Relaxed structures from a DFT study of interstitial F at the coincidence interface of B20 CoSi(001) with Ta-terminated WC-type TaN(0001)

They can include metastable forms and reference structures, such as a clean host or a free molecule. Learned potentials proposed many of the starting structures, and made any amorphous part.

A periodic cell (Co80FN63Si80Ta84), relaxed in r2SCAN with the first 74 atoms held:
308
Lattice="8.7644 0 0 -4.3822 17.5288 0 -0.3116 -1.0505 22.454" pbc="T T T"
Co 3.882 3.992 0.503
Co -0.502 4.121 0.508
Co 3.947 8.681 0.545
Co -0.561 8.758 0.528
Si 7.466 1.862 0.631
Si 3.067 6.29 0.577
Si -1.336 6.476 0.585
Si 2.982 1.716 0.663
Si 3.086 10.933 0.671
Si -1.466 11.014 0.71
Co -0.606 13.179 0.732
Co -0.593 17.106 0.742
Co 4.016 17.264 0.721
Co 4.055 13.082 0.756
Si 3.081 15.164 0.82
Si 1.692 13.062 0.906
Si -1.637 15.138 0.925
Si 1.684 17.248 0.906
Si 1.688 8.6 0.998
Si 1.69 4.043 1.128
Si 6.053 4.155 1.085
Co 0.833 6.434 1.306
Co 5.19 6.435 1.349
Si 6.054 8.641 1.275
Co 0.816 10.894 1.315
Co 5.2 1.917 1.366
Co 0.803 1.946 1.489
Co 0.853 15.151 1.524
Si -2.711 17.23 1.525
Co 5.17 10.843 1.577
Si -2.705 12.961 1.594
Co -3.662 15.147 1.78
N -0.018 4.941 19.437
N -0.019 -0.039 19.543
N 2.909 -0.026 19.532
N 5.828 0.007 19.532
N 7.292 2.448 19.5
N 1.429 2.474 19.473
N 4.379 2.505 19.486
N 2.913 4.954 19.464
N 5.825 4.983 19.461
N -1.473 7.415 19.494
N 1.437 7.44 19.463
N 4.38 7.473 19.518
N 0.001 9.927 19.483
N 2.921 9.933 19.542
N -2.922 9.959 19.544
N -1.463 12.439 19.6
N 1.44 12.474 19.552
N 4.381 12.469 19.633
N -2.93 14.991 19.624
N 0.008 15.025 19.561
N 2.909 14.967 19.618
Ta -1.467 4.138 20.834
Ta 2.89 1.722 20.862
Ta 2.886 6.648 20.875
Ta -1.422 9.074 20.869
Ta 4.372 -0.806 21.004
Ta 7.263 -0.847 20.96
Ta 0.023 1.628 21.005
Ta 5.803 1.726 21.044
Ta 1.437 4.118 21.017
Ta 4.364 4.226 20.956
Ta 0.008 6.552 20.969
Ta 5.821 6.644 21.05
Ta 1.441 9.048 21.025
Ta 4.381 9.159 21.033
Ta 0.008 11.543 21.02
Ta 2.894 11.606 20.99
Ta -1.439 14.159 20.99
Ta 1.46 -0.855 21.132
Ta 1.414 14.095 21.057
Ta -2.907 11.592 21.153
Ta 4.412 14.145 21.185
Co -1.406 5.433 2.611
Co 2.986 5.394 2.639
Co 7.333 0.986 2.726
Si 3.879 3.232 2.723
Si -0.539 3.271 2.726
Si -0.498 7.728 2.704
Si 3.85 7.705 2.713
Co 2.94 9.841 2.702
Co -1.393 9.891 2.745
Co 3.018 1.004 2.816
Si -0.473 12.099 2.87
Si 3.817 12.077 2.913
Co 2.933 14.156 2.881
Si -0.491 16.383 2.942
Co -1.391 14.204 2.981
Si 3.789 16.43 2.964
Si 0.842 5.477 3.45
Si 5.232 5.473 3.464
Si 0.834 9.895 3.529
Si 5.236 1.04 3.574
Si 0.822 1.065 3.628
Co 1.732 3.209 3.587
Co 6.107 3.204 3.565
Co 1.717 7.645 3.57
Co 6.112 7.649 3.567
Si 5.219 9.879 3.624
Si 0.842 14.214 3.71
Co -2.659 12.003 3.787
Co 1.701 11.995 3.784
Si -3.564 14.225 3.822
Co 1.706 16.338 3.801
Co -2.662 16.358 3.823
Co 3.92 4.148 4.821
Co -0.487 4.16 4.824
Si 3.028 6.3 4.849
Si -1.349 6.309 4.856
Co 3.893 8.544 4.88
Co -0.487 8.561 4.872
Co 8.275 -0.237 5.037
Si 3.028 1.898 4.965
Si 7.399 1.898 4.954
Si 3.019 10.667 5.044
Co -0.465 17.291 5.036
Si -1.342 10.683 5.052
Co -0.478 12.905 5.087
Co 3.885 12.895 5.084
Si 3.012 15.04 5.148
Si -1.353 15.051 5.161
Si 1.648 4.108 5.664
Si 6.052 4.093 5.681
Co 0.772 6.354 5.716
Co 5.17 6.359 5.707
Si 1.653 8.495 5.734
Co 0.773 1.949 5.808
Co 5.193 1.937 5.807
Si 6.046 8.5 5.75
Co 0.772 10.71 5.917
Co 5.156 10.722 5.925
Si 1.655 12.841 5.946
Si -2.749 17.243 5.898
Si 1.657 17.223 5.895
Si -2.727 12.849 5.955
Co -3.614 15.1 6.023
Co 0.786 15.084 6.001
Si 3.858 3.271 7.019
Co -1.393 5.423 6.983
Co 2.968 5.421 6.954
Co 2.962 1.045 7.121
Co 7.358 1.041 7.125
Si -0.546 3.266 7.108
Si -0.532 7.663 7.119
Si 3.845 7.653 7.102
Co -1.417 9.775 7.176
Co 2.95 9.767 7.157
Si -0.537 12.01 7.333
Co -1.431 14.174 7.296
Co 2.961 14.165 7.287
Si -0.534 16.424 7.287
Si 3.839 12.007 7.351
Si 3.841 16.439 7.364
Si 0.816 5.425 7.819
Si 5.236 5.47 7.786
Co 1.701 3.241 7.862
Co 6.128 3.198 7.943
Co 1.679 7.58 7.938
Si 0.777 1.139 8.018
Si 5.236 1.117 7.983
Co 6.072 7.596 7.957
Si 0.813 9.793 8.041
Si 5.22 9.825 8.043
Si 0.835 14.228 8.14
Co -2.69 16.435 8.148
Co 1.703 11.924 8.176
Co -2.673 11.957 8.201
Si -3.582 14.251 8.159
Co 1.733 16.381 8.177
Co 3.957 4.18 9.039
Si -1.339 6.256 9.234
Co 3.897 -0.125 9.337
Si 3.018 2.011 9.301
Co -0.516 4.139 9.254
Si 3.018 6.274 9.264
Co 3.891 8.489 9.284
Co -0.507 8.446 9.376
Co 8.245 -0.089 9.541
Co -0.503 12.946 9.481
Co 3.859 12.931 9.534
Si -1.373 15.172 9.606
Si 3.007 10.564 9.697
Si -1.363 10.668 9.712
Si 2.993 15.103 9.844
Si 7.377 2.065 9.858
Si 1.922 4.208 9.896
Si 6.013 4.237 9.968
Co 0.884 6.169 10.015
Co 5.068 6.288 10.027
Co 5.047 2.143 10.126
Co 0.911 2.218 10.143
Si 1.7 8.271 10.128
Si 5.985 -0.082 10.205
Si 1.739 0.031 10.169
Si 6.018 8.335 10.163
Co 0.805 10.517 10.301
Co 5.205 10.623 10.311
Si 1.619 12.802 10.256
Si -2.734 12.975 10.25
Co 0.739 15.186 10.312
Co -3.533 15.27 10.331
F -1.43 5.825 11.711
Ta 2.902 1.593 12.149
Ta 4.35 4.161 12.077
Ta 2.921 6.72 12.134
Ta 7.325 3.846 12.208
Ta -1.445 9.273 12.224
Ta -0.001 1.479 12.273
Ta 5.83 1.546 12.331
Ta 1.42 4.135 12.286
Ta 5.688 6.799 12.346
Ta 0.185 6.866 12.26
Ta 4.331 9.219 12.271
Ta 2.938 11.682 12.275
Ta -0.003 11.779 12.316
Ta 4.362 14.09 12.341
Ta -1.456 14.178 12.252
Ta 2.933 16.557 12.284
Ta -0.02 16.675 12.284
Ta 1.495 9.326 12.408
Ta 1.483 14.185 12.428
Ta -2.961 16.588 12.448
Ta -2.93 11.691 12.452
N 2.909 4.992 13.649
N 5.809 4.96 13.649
N 1.447 2.421 13.691
N 4.362 2.451 13.669
N -0.006 4.993 13.701
N -1.465 7.552 13.719
N -0.008 -0.1 13.836
N 2.907 -0.055 13.772
N 5.829 -0.095 13.783
N 7.301 2.411 13.763
N 1.475 7.524 13.756
N 4.353 7.514 13.768
N -0.01 10.049 13.782
N 2.943 10.027 13.827
N 5.832 9.993 13.781
N -1.462 12.518 13.83
N 1.456 12.491 13.824
N -2.926 14.938 13.823
N -0.014 14.996 13.792
N 4.385 12.48 13.866
N 2.935 14.962 13.851
Ta 2.911 1.627 15.141
Ta 1.448 4.135 15.126
Ta 4.369 4.134 15.091
Ta 7.291 4.133 15.117
Ta 2.913 6.647 15.143
Ta -0.014 6.651 15.141
Ta -0.008 1.613 15.186
Ta 5.826 1.615 15.182
Ta 5.836 6.643 15.157
Ta -1.465 9.159 15.18
Ta 1.46 9.163 15.222
Ta 4.377 9.158 15.212
Ta -0.005 11.666 15.238
Ta 2.92 11.664 15.248
Ta -1.463 14.154 15.244
Ta 2.912 16.642 15.233
Ta -0.012 16.651 15.213
Ta -2.922 11.656 15.272
Ta 4.38 14.146 15.275
Ta 1.454 14.152 15.266
Ta -2.925 16.64 15.256
N 1.449 2.464 16.6
N 4.369 2.47 16.592
N 7.291 2.456 16.607
N -0.011 4.966 16.573
N 2.911 4.966 16.571
N 5.828 4.966 16.571
N -1.471 7.468 16.604
N 1.452 7.471 16.608
N 4.374 7.473 16.616
N -0.01 -0.049 16.673
N 2.912 -0.04 16.655
N 5.831 -0.042 16.659
N -0.006 9.98 16.652
N 2.921 9.982 16.67
N 5.836 9.977 16.669
N -1.467 12.486 16.705
N 1.457 12.483 16.697
N 4.379 12.483 16.722
N -2.928 14.977 16.717
N -0.01 14.988 16.693
N 2.919 14.979 16.712
Ta 2.909 1.636 18.044
Ta -1.477 4.129 18.013
Ta 1.448 4.133 18.037
Ta 4.37 4.139 18.026
Ta -0.011 6.624 18.039
Ta 2.912 6.629 18.034
Ta -0.015 1.626 18.076
Ta 5.828 1.637 18.078
Ta 5.829 6.633 18.059
Ta -1.47 9.127 18.066
Ta 1.457 9.131 18.091
Ta 4.379 9.137 18.107
Ta -0.005 11.639 18.123
Ta 2.919 11.64 18.137
Ta -2.933 16.655 18.148
Ta -0.01 16.667 18.112
Ta 2.91 16.654 18.121
Ta -2.927 11.642 18.168
Ta -1.465 14.149 18.152
Ta 4.377 14.146 18.192
Ta 1.453 14.151 18.15

A periodic cell (Co80FN63Si80Ta84), relaxed in r2SCAN with the first 74 atoms held:
308
Lattice="8.7644 0 0 -4.3822 17.5288 0 -0.3116 -1.0505 22.454" pbc="T T T"
Co 3.882 3.992 0.503
Co -0.502 4.121 0.508
Co 3.947 8.681 0.545
Co -0.561 8.758 0.528
Si 7.466 1.862 0.631
Si 3.067 6.29 0.577
Si -1.336 6.476 0.585
Si 2.982 1.716 0.663
Si 3.086 10.933 0.671
Si -1.466 11.014 0.71
Co -0.606 13.179 0.732
Co -0.593 17.106 0.742
Co 4.016 17.264 0.721
Co 4.055 13.082 0.756
Si 3.081 15.164 0.82
Si 1.692 13.062 0.906
Si -1.637 15.138 0.925
Si 1.684 17.248 0.906
Si 1.688 8.6 0.998
Si 1.69 4.043 1.128
Si 6.053 4.155 1.085
Co 0.833 6.434 1.306
Co 5.19 6.435 1.349
Si 6.054 8.641 1.275
Co 0.816 10.894 1.315
Co 5.2 1.917 1.366
Co 0.803 1.946 1.489
Co 0.853 15.151 1.524
Si -2.711 17.23 1.525
Co 5.17 10.843 1.577
Si -2.705 12.961 1.594
Co -3.662 15.147 1.78
N -0.018 4.941 19.437
N -0.019 -0.039 19.543
N 2.909 -0.026 19.532
N 5.828 0.007 19.532
N 7.292 2.448 19.5
N 1.429 2.474 19.473
N 4.379 2.505 19.486
N 2.913 4.954 19.464
N 5.825 4.983 19.461
N -1.473 7.415 19.494
N 1.437 7.44 19.463
N 4.38 7.473 19.518
N 0.001 9.927 19.483
N 2.921 9.933 19.542
N -2.922 9.959 19.544
N -1.463 12.439 19.6
N 1.44 12.474 19.552
N 4.381 12.469 19.633
N -2.93 14.991 19.624
N 0.008 15.025 19.561
N 2.909 14.967 19.618
Ta -1.467 4.138 20.834
Ta 2.89 1.722 20.862
Ta 2.886 6.648 20.875
Ta -1.422 9.074 20.869
Ta 4.372 -0.806 21.004
Ta 7.263 -0.847 20.96
Ta 0.023 1.628 21.005
Ta 5.803 1.726 21.044
Ta 1.437 4.118 21.017
Ta 4.364 4.226 20.956
Ta 0.008 6.552 20.969
Ta 5.821 6.644 21.05
Ta 1.441 9.048 21.025
Ta 4.381 9.159 21.033
Ta 0.008 11.543 21.02
Ta 2.894 11.606 20.99
Ta -1.439 14.159 20.99
Ta 1.46 -0.855 21.132
Ta 1.414 14.095 21.057
Ta -2.907 11.592 21.153
Ta 4.412 14.145 21.185
Co -1.397 5.438 2.612
Co 2.998 5.4 2.643
Co 7.343 1.002 2.734
Si 3.89 3.244 2.731
Si -0.529 3.281 2.733
Si -0.487 7.736 2.7
Si 3.863 7.712 2.71
Co -1.381 9.901 2.738
Co 2.954 9.85 2.7
Co 3.025 1.017 2.82
Si -0.46 12.119 2.86
Si 3.833 12.097 2.906
Co 2.944 14.176 2.884
Si -0.479 16.403 2.945
Co -1.381 14.222 2.978
Si 3.804 16.45 2.967
Si 0.855 5.489 3.453
Si 5.246 5.486 3.469
Si 0.85 9.914 3.517
Si 0.835 1.091 3.638
Si 5.248 1.067 3.583
Co 1.742 3.227 3.599
Co 6.116 3.223 3.578
Co 1.732 7.656 3.566
Co 6.127 7.657 3.565
Si 5.24 9.895 3.617
Si 0.856 14.247 3.707
Co -2.644 12.029 3.777
Co 1.718 12.026 3.765
Si -3.545 14.255 3.822
Co -2.65 16.387 3.829
Co 1.719 16.371 3.807
Co -0.467 4.18 4.835
Co 3.943 4.171 4.838
Si 3.05 6.319 4.849
Si -1.327 6.323 4.863
Co -0.463 8.577 4.86
Co 3.923 8.562 4.869
Co 3.934 -0.201 5.042
Co 8.293 -0.2 5.044
Si 3.046 1.931 4.978
Si 7.42 1.934 4.972
Si -1.312 10.712 5.018
Si 3.048 10.697 5.01
Co -0.457 12.94 5.07
Co 3.909 12.93 5.07
Si 3.035 15.08 5.145
Si -1.331 15.09 5.158
Si 1.661 4.14 5.684
Si 6.08 4.124 5.702
Co 0.794 6.375 5.716
Co 5.203 6.383 5.719
Si 1.677 8.526 5.712
Si 6.079 8.521 5.742
Co 0.79 1.996 5.833
Co 5.212 1.981 5.828
Si 6.061 -0.258 5.905
Si 1.656 -0.239 5.907
Co 0.803 10.756 5.872
Co 5.186 10.763 5.896
Si -2.696 12.892 5.941
Si 1.681 12.892 5.919
Co -3.592 15.145 6.021
Co 0.807 15.132 5.995
Si 3.882 3.313 7.048
Co -1.373 5.451 7.001
Co 2.992 5.452 6.96
Co 2.986 1.095 7.143
Co 7.385 1.093 7.146
Si -0.519 7.676 7.107
Si 3.896 7.696 7.071
Co -1.394 9.823 7.118
Co 2.995 9.82 7.109
Si -0.513 3.328 7.171
Si -0.505 12.059 7.307
Si 3.884 12.063 7.32
Co -1.4 14.22 7.291
Co 2.992 14.212 7.277
Si -0.508 16.472 7.298
Si 3.868 16.488 7.374
Si 5.281 5.523 7.816
Co 1.718 3.313 7.907
Si 0.817 5.503 7.866
Co 1.716 7.632 7.885
Si 0.804 1.19 8.038
Si 5.266 1.176 8.006
Co 6.168 3.265 8.003
Co 6.148 7.601 7.99
Si 0.86 9.871 7.969
Si 5.288 9.886 8.004
Co 1.737 12.003 8.122
Si 0.862 14.278 8.13
Co -2.628 12.006 8.182
Si -3.543 14.296 8.153
Co 1.758 16.434 8.186
Co -2.663 16.481 8.158
Co 3.983 4.244 9.065
Si 3.041 6.341 9.177
Co -0.464 8.555 9.211
Co 3.968 8.568 9.196
Si 3.047 2.068 9.33
Co 3.925 -0.072 9.353
Co -0.493 4.271 9.363
Co -0.468 12.981 9.471
Co 3.907 12.982 9.508
Co 8.273 -0.037 9.569
Si 3.078 10.665 9.573
Si -1.345 15.208 9.613
Si -1.312 10.711 9.735
Si -1.342 6.386 9.786
Si 3.023 15.146 9.829
Si 7.406 2.144 9.899
Si 1.964 4.287 9.937
Si 6.021 4.35 10.026
Si 1.871 8.436 10.006
Co 0.967 6.312 10.068
Co 5.018 6.391 10.052
Si 6.025 8.44 10.129
Si 6.008 -0.036 10.218
Si 1.761 0.066 10.18
Co 5.084 2.218 10.151
Co 0.936 2.269 10.165
Co 0.914 10.602 10.212
Si 1.666 12.845 10.232
Si -2.692 12.991 10.246
Co 5.222 10.68 10.291
Co 0.771 15.213 10.312
Co -3.509 15.288 10.334
F -0.079 8.315 11.752
Ta 4.332 4.15 12.107
Ta 2.865 6.606 12.12
Ta 2.904 1.577 12.173
Ta 4.302 9.14 12.218
Ta -1.445 14.177 12.245
Ta -0.025 1.49 12.279
Ta 5.834 1.563 12.344
Ta 7.284 3.977 12.254
Ta 1.39 4.077 12.3
Ta -0.073 6.385 12.313
Ta 5.863 6.605 12.271
Ta -1.684 9.362 12.272
Ta 0.003 11.733 12.29
Ta 2.921 11.666 12.251
Ta 4.352 14.094 12.337
Ta 2.927 16.561 12.288
Ta -0.013 16.671 12.287
Ta 1.571 9.304 12.397
Ta 1.476 14.178 12.424
Ta -2.964 16.588 12.445
Ta -2.97 11.732 12.451
N 1.44 2.39 13.715
N 4.353 2.434 13.688
N 2.899 4.949 13.664
N 5.812 4.917 13.68
N 1.441 7.446 13.7
N -1.505 7.472 13.738
N 4.364 7.464 13.691
N -0.016 -0.105 13.834
N 2.905 -0.066 13.775
N 5.825 -0.097 13.782
N 7.292 2.404 13.777
N -0.04 4.915 13.781
N -0.031 10.032 13.758
N 2.937 9.996 13.793
N 5.793 9.988 13.799
N -1.475 12.51 13.817
N 1.448 12.473 13.812
N -2.935 14.933 13.819
N -0.017 14.986 13.793
N 2.927 14.955 13.847
N 4.361 12.478 13.873
Ta 4.358 4.112 15.11
Ta 2.901 6.624 15.112
Ta 5.817 6.622 15.145
Ta -0.017 1.598 15.195
Ta 2.906 1.608 15.153
Ta 5.819 1.601 15.191
Ta 1.444 4.102 15.153
Ta 7.275 4.099 15.16
Ta -0.024 6.628 15.159
Ta -1.479 9.136 15.174
Ta 1.439 9.131 15.194
Ta 4.363 9.131 15.19
Ta -0.016 11.647 15.221
Ta 2.909 11.646 15.239
Ta -1.471 14.142 15.239
Ta -0.016 16.638 15.216
Ta 2.906 16.631 15.234
Ta -2.938 11.646 15.27
Ta 1.447 14.137 15.262
Ta 4.37 14.138 15.274
Ta -2.932 16.628 15.256
N 1.444 2.448 16.613
N 7.285 2.44 16.624
N 4.363 2.457 16.602
N -0.015 4.948 16.595
N 2.904 4.954 16.575
N 5.817 4.955 16.586
N -1.483 7.455 16.602
N 1.444 7.456 16.596
N 4.364 7.46 16.602
N -0.014 9.965 16.637
N -0.014 -0.061 16.677
N 2.908 -0.053 16.658
N 5.827 -0.053 16.663
N 2.91 9.965 16.653
N 5.823 9.964 16.659
N -1.473 12.474 16.698
N 1.449 12.469 16.689
N 4.369 12.473 16.718
N -2.933 14.967 16.716
N -0.015 14.976 16.691
N 2.913 14.969 16.711
Ta 2.907 1.627 18.05
Ta -1.482 4.123 18.027
Ta 1.446 4.126 18.046
Ta 4.366 4.134 18.033
Ta -0.016 6.618 18.042
Ta 2.908 6.624 18.027
Ta -0.017 1.618 18.082
Ta 5.825 1.629 18.084
Ta 5.823 6.628 18.059
Ta -1.476 9.122 18.062
Ta 1.452 9.125 18.081
Ta 4.372 9.13 18.098
Ta -0.01 11.631 18.117
Ta 2.913 11.632 18.132
Ta 1.45 14.143 18.148
Ta -2.935 16.647 18.149
Ta 2.907 16.647 18.122
Ta -0.012 16.659 18.114
Ta -2.932 11.636 18.165
Ta -1.469 14.142 18.15
Ta 4.373 14.139 18.191

A periodic cell (Co80FN63Si80Ta84), relaxed in r2SCAN with the first 74 atoms held:
308
Lattice="8.7644 0 0 -4.3822 17.5288 0 -0.3116 -1.0505 22.454" pbc="T T T"
Co 3.882 3.992 0.503
Co -0.502 4.121 0.508
Co 3.947 8.681 0.545
Co -0.561 8.758 0.528
Si 7.466 1.862 0.631
Si 3.067 6.29 0.577
Si -1.336 6.476 0.585
Si 2.982 1.716 0.663
Si 3.086 10.933 0.671
Si -1.466 11.014 0.71
Co -0.606 13.179 0.732
Co -0.593 17.106 0.742
Co 4.016 17.264 0.721
Co 4.055 13.082 0.756
Si 3.081 15.164 0.82
Si 1.692 13.062 0.906
Si -1.637 15.138 0.925
Si 1.684 17.248 0.906
Si 1.688 8.6 0.998
Si 1.69 4.043 1.128
Si 6.053 4.155 1.085
Co 0.833 6.434 1.306
Co 5.19 6.435 1.349
Si 6.054 8.641 1.275
Co 0.816 10.894 1.315
Co 5.2 1.917 1.366
Co 0.803 1.946 1.489
Co 0.853 15.151 1.524
Si -2.711 17.23 1.525
Co 5.17 10.843 1.577
Si -2.705 12.961 1.594
Co -3.662 15.147 1.78
N -0.018 4.941 19.437
N -0.019 -0.039 19.543
N 2.909 -0.026 19.532
N 5.828 0.007 19.532
N 7.292 2.448 19.5
N 1.429 2.474 19.473
N 4.379 2.505 19.486
N 2.913 4.954 19.464
N 5.825 4.983 19.461
N -1.473 7.415 19.494
N 1.437 7.44 19.463
N 4.38 7.473 19.518
N 0.001 9.927 19.483
N 2.921 9.933 19.542
N -2.922 9.959 19.544
N -1.463 12.439 19.6
N 1.44 12.474 19.552
N 4.381 12.469 19.633
N -2.93 14.991 19.624
N 0.008 15.025 19.561
N 2.909 14.967 19.618
Ta -1.467 4.138 20.834
Ta 2.89 1.722 20.862
Ta 2.886 6.648 20.875
Ta -1.422 9.074 20.869
Ta 4.372 -0.806 21.004
Ta 7.263 -0.847 20.96
Ta 0.023 1.628 21.005
Ta 5.803 1.726 21.044
Ta 1.437 4.118 21.017
Ta 4.364 4.226 20.956
Ta 0.008 6.552 20.969
Ta 5.821 6.644 21.05
Ta 1.441 9.048 21.025
Ta 4.381 9.159 21.033
Ta 0.008 11.543 21.02
Ta 2.894 11.606 20.99
Ta -1.439 14.159 20.99
Ta 1.46 -0.855 21.132
Ta 1.414 14.095 21.057
Ta -2.907 11.592 21.153
Ta 4.412 14.145 21.185
Co -1.394 5.443 2.61
Co 2.999 5.403 2.639
Co 7.344 1.004 2.732
Si 3.892 3.246 2.728
Si -0.526 3.286 2.729
Si -0.483 7.743 2.695
Si 3.866 7.72 2.704
Co -1.379 9.908 2.736
Co 2.954 9.859 2.698
Co 3.026 1.019 2.818
Si -0.459 12.126 2.86
Si 3.834 12.103 2.905
Co 2.943 14.18 2.885
Si -0.478 16.406 2.945
Co -1.381 14.226 2.978
Si 3.804 16.451 2.966
Si 0.859 5.498 3.45
Si 5.249 5.494 3.463
Si 0.851 9.928 3.513
Si 0.839 1.093 3.634
Si 5.248 1.071 3.58
Co 1.746 3.234 3.594
Co 6.118 3.23 3.573
Co 1.735 7.669 3.556
Co 6.131 7.669 3.557
Si 5.244 9.907 3.615
Si 0.855 14.254 3.709
Co -2.643 12.04 3.778
Co 1.716 12.037 3.767
Si -3.544 14.262 3.823
Co -2.65 16.391 3.828
Co 1.718 16.376 3.805
Co -0.466 4.192 4.828
Co 3.943 4.179 4.829
Si -1.317 6.345 4.85
Si 3.053 6.331 4.836
Co -0.458 8.594 4.85
Co 3.924 8.578 4.855
Co 3.934 -0.195 5.043
Co 8.296 -0.196 5.041
Si 3.05 1.939 4.975
Si 7.42 1.934 4.956
Si -1.31 10.726 5.02
Si 3.048 10.713 5.007
Co 3.907 12.942 5.069
Co -0.458 12.951 5.074
Si 3.034 15.089 5.146
Si -1.331 15.098 5.16
Si 6.079 4.14 5.691
Si 1.671 4.155 5.677
Co 0.805 6.402 5.706
Co 5.205 6.399 5.696
Si 6.085 8.543 5.726
Si 1.686 8.553 5.696
Co 0.801 1.996 5.818
Co 5.212 1.989 5.821
Si 6.06 -0.253 5.903
Si 1.658 -0.233 5.91
Co 0.802 10.771 5.876
Co 5.187 10.779 5.886
Si -2.696 12.906 5.943
Si 1.68 12.903 5.924
Co 0.804 15.141 6.001
Co -3.592 15.155 6.023
Si 3.891 3.328 7.048
Co -1.373 5.501 6.987
Co 3.012 5.476 6.951
Si 3.902 7.724 7.046
Co 2.987 1.106 7.142
Co 7.382 1.101 7.128
Si -0.529 3.328 7.076
Si -0.491 7.725 7.115
Co -1.374 9.836 7.124
Co 2.994 9.849 7.106
Si -0.506 12.073 7.317
Si 3.881 12.078 7.316
Co -1.401 14.231 7.296
Co 2.988 14.226 7.279
Si -0.51 16.484 7.306
Si 3.868 16.501 7.375
Si 0.871 5.548 7.848
Si 5.283 5.543 7.795
Co 1.741 3.329 7.894
Co 1.733 7.698 7.865
Co 6.135 7.652 7.95
Si 0.803 1.221 8.034
Si 5.265 1.184 8.003
Co 6.148 3.274 7.967
Si 0.841 9.884 7.989
Si 5.298 9.909 7.987
Co 1.728 12.012 8.132
Si 0.859 14.286 8.137
Co -2.625 12.019 8.191
Si -3.545 14.307 8.153
Co 1.756 16.445 8.185
Co -2.664 16.492 8.166
Co -0.482 4.237 9.093
Co 4.008 4.272 9.074
Si 3.073 6.377 9.154
Co 3.988 8.598 9.172
Si 3.056 2.096 9.332
Co 3.924 -0.057 9.365
Si -1.311 6.396 9.372
Co -0.465 8.585 9.36
Co -0.477 12.998 9.492
Co 3.897 12.991 9.502
Co 8.281 -0.017 9.556
Si 3.082 10.693 9.568
Si -1.348 15.229 9.633
Si -1.317 10.744 9.777
Si 3.02 15.151 9.821
Si 7.417 2.175 9.93
Si 1.995 4.341 9.952
Si 6.059 4.374 10.033
Co 5.056 6.419 10.036
Co 1.009 6.508 10.002
Si 1.911 8.513 9.986
Co 5.093 2.227 10.147
Si 6.051 8.432 10.126
Si 6.021 -0.023 10.213
Si 1.752 0.09 10.182
Co 0.952 2.303 10.152
Co 0.899 10.576 10.246
Si 1.661 12.832 10.241
Co 5.227 10.671 10.279
Si -2.716 12.998 10.252
Co 0.776 15.217 10.317
Co -3.516 15.293 10.336
F -0.15 4.854 11.286
Ta 4.33 4.138 12.12
Ta 2.868 6.588 12.104
Ta 2.895 1.57 12.177
Ta 4.301 9.119 12.193
Ta -1.473 9.21 12.246
Ta 2.918 11.63 12.249
Ta -0.034 1.492 12.28
Ta 5.822 1.555 12.346
Ta 5.837 6.633 12.277
Ta -0.091 6.669 12.316
Ta 0.002 11.726 12.303
Ta 4.356 14.065 12.329
Ta -1.45 14.159 12.252
Ta 2.93 16.548 12.282
Ta -0.012 16.665 12.285
Ta 7.197 3.975 12.385
Ta 1.423 4.055 12.376
Ta 1.428 9.186 12.358
Ta -2.942 11.65 12.437
Ta 1.481 14.163 12.424
Ta -2.965 16.576 12.44
N 1.438 2.389 13.727
N 4.347 2.43 13.704
N 2.894 4.946 13.678
N 5.794 4.924 13.714
N 1.414 7.447 13.707
N -1.484 7.506 13.749
N 4.355 7.458 13.691
N 2.91 9.961 13.75
N -0.014 -0.11 13.832
N 2.902 -0.074 13.776
N 5.822 -0.108 13.786
N 7.279 2.39 13.804
N -0.052 4.952 13.767
N -0.026 10.011 13.768
N 5.816 9.953 13.761
N 4.376 12.447 13.845
N -1.47 12.491 13.81
N 1.449 12.455 13.806
N -2.933 14.917 13.812
N 2.93 14.94 13.842
N -0.017 14.974 13.79
Ta 4.351 4.108 15.128
Ta 2.896 6.62 15.118
Ta -0.021 1.591 15.202
Ta 2.902 1.601 15.16
Ta 5.815 1.592 15.201
Ta 1.436 4.108 15.171
Ta 7.272 4.106 15.188
Ta -0.028 6.629 15.173
Ta 5.813 6.623 15.155
Ta -1.482 9.136 15.183
Ta 1.44 9.127 15.19
Ta 4.361 9.123 15.171
Ta -0.014 11.638 15.224
Ta 2.909 11.628 15.222
Ta -1.47 14.13 15.237
Ta -0.018 16.628 15.215
Ta 2.906 16.62 15.231
Ta -2.934 11.63 15.257
Ta 1.45 14.126 15.259
Ta 4.373 14.12 15.265
Ta -2.933 16.619 15.254
N 1.441 2.443 16.619
N 7.283 2.434 16.633
N 4.36 2.452 16.608
N -0.017 4.952 16.605
N 2.902 4.955 16.584
N 5.81 4.958 16.597
N -1.488 7.455 16.613
N 1.445 7.456 16.603
N 4.362 7.458 16.6
N -0.013 9.962 16.641
N 2.911 9.959 16.646
N -0.015 -0.067 16.675
N 2.906 -0.06 16.658
N 5.826 -0.061 16.663
N 5.821 9.958 16.654
N -1.474 12.467 16.695
N 1.452 12.461 16.685
N 4.371 12.463 16.709
N -2.933 14.959 16.712
N -0.014 14.969 16.688
N 2.915 14.961 16.706
Ta -1.483 4.122 18.035
Ta 4.364 4.133 18.04
Ta -0.017 6.62 18.049
Ta 2.907 6.625 18.03
Ta -0.018 1.614 18.085
Ta 2.905 1.623 18.053
Ta 5.824 1.625 18.087
Ta 1.444 4.125 18.053
Ta 5.821 6.629 18.064
Ta -1.476 9.121 18.065
Ta 1.452 9.124 18.082
Ta 4.372 9.13 18.094
Ta -0.009 11.629 18.117
Ta 2.914 11.629 18.127
Ta -1.468 14.137 18.149
Ta 1.451 14.139 18.146
Ta -2.935 16.642 18.148
Ta 2.907 16.642 18.122
Ta -0.013 16.655 18.113
Ta -2.932 11.633 18.161
Ta 4.374 14.134 18.188
